Ba2Ti2PN3 (Imma)

This crystal was modelled from BaTiN2 (P4/nmm; itself a constructed crystal) by replacing 25% of the N by P in an ordered pattern.

The geometry is from r2SCAN (VASP, 520 eV cutoff) under symmetry constraints. Values from PBEsol (VASP) and the machine-learned potential MACE-MPA-0 follow a separate relaxation.

Computing times, on virtual CPUs of a shared Intel Xeon server
Method | k-points | One run
r2SCAN (VASP) | 6×6×6 | 4.5 min on 16 CPUs
PBEsol (VASP) | 6×6×6 | 3.8 min on 12 CPUs
HSE06 (VASP) | 6×6×6 | 93 min on 16 CPUs
MACE-MPA-0 | n/a | under 1 s on 1 CPU
One run is the wall time to compute the 16-atom cell from scratch, at fixed geometry with those k-points, plus any analysis of its bands, orbitals and charges, which differs between methods. HSE06 (VASP) takes its exact exchange from every second k-point along each axis.

A machine-learned potential finds that this structure, once disturbed, distorts and gains at least 16 meV per atom. The formation energy's elemental references include orthorhombic P. The density of states is a broadened average over interpolated bands, and can be 20% or more from the value at the Fermi level itself.

Property | Method and value
Formation energy (eV/atom) | r2SCAN gives −1.386, PBEsol gives −1.265, MACE-MPA-0 gives −1.148
Volume per atom (Å³) | r2SCAN gives 18.22, PBEsol gives 17.56, MACE-MPA-0 gives 18.56
Bulk modulus (GPa) | MACE-MPA-0 gives 71
Density of states within 0.4 eV of E_F (states/eV per atom) | r2SCAN gives 0.07, PBEsol gives 0.11

It has no band gap in r2SCAN, and the states at the Fermi level are mainly Ti d and P p.

At 0 K, MACE-MPA-0 finds no imaginary vibration in a supercell of 64 atoms.

The crystal is orthorhombic (Imma). Its primitive cell in POSCAR format:
Ba2Ti2PN3
1.0
-4.1173 4.1173 0
-4.136 -4.136 0
4.1266 0.0094 8.5608
N P Ti Ba
6 2 4 4
Direct
0.0037 0 0
0.4963 0.5 0
0.0037 0.5 0
0.4963 0 0
0.608 0.608 0.716
0.892 0.392 0.284
0.0833 0.0833 0.6667
0.4167 0.9167 0.3333
0.2214 0.2214 0.9428
0.7118 0.7118 0.9236
0.2786 0.7786 0.0572
0.7882 0.2882 0.0764
0.8982 0.8982 0.2964
0.4224 0.4224 0.3448
0.6018 0.1018 0.7036
0.0776 0.5776 0.6552